Relaxed surfaces of N10Zr7Sc2 (P63/mmc)

Miller indices refer to the conventional cell with roughly a = 3.3 Å, c = 48.8 Å. A slab's termination, or an adsorbate's site, needn't be the most stable one. Unless it was free, the lattice is the bulk crystal's, which may come from another functional.

A (0001) slab (20 N, 4 Sc and 14 Zr atoms), relaxed in r2SCAN:
38
Lattice="3.2901 0 0 -1.6451 2.8493 0 0 0 62.2398" pbc="T T F"
N 1.645 0.95 7.418
Zr 0 1.9 8.137
N 0 0 9.817
Zr 1.645 0.95 10.999
N 0 1.9 12.294
Sc 0 0 13.606
N 1.645 0.95 14.921
Zr 0 1.9 16.201
N 0 0 17.457
Zr 1.645 0.95 18.858
N 0 0 20.26
Zr 0 1.9 21.516
N 1.645 0.95 22.796
Sc 0 0 24.112
N 0 1.9 25.423
Zr 1.645 0.95 26.718
N 0 0 27.9
Zr 0 1.9 29.595
N 1.645 0.95 30.22
N 0 1.9 32.02
Zr 1.645 0.95 32.645
N 0 0 34.34
Zr 0 1.9 35.522
N 1.645 0.95 36.817
Sc 0 0 38.128
N 0 1.9 39.443
Zr 1.645 0.95 40.724
N 0 0 41.98
Zr 0 1.9 43.381
N 0 0 44.783
Zr 1.645 0.95 46.039
N 0 1.9 47.319
Sc 0 0 48.634
N 1.645 0.95 49.946
Zr 0 1.9 51.24
N 0 0 52.423
Zr 1.645 0.95 54.102
N 0 1.9 54.822
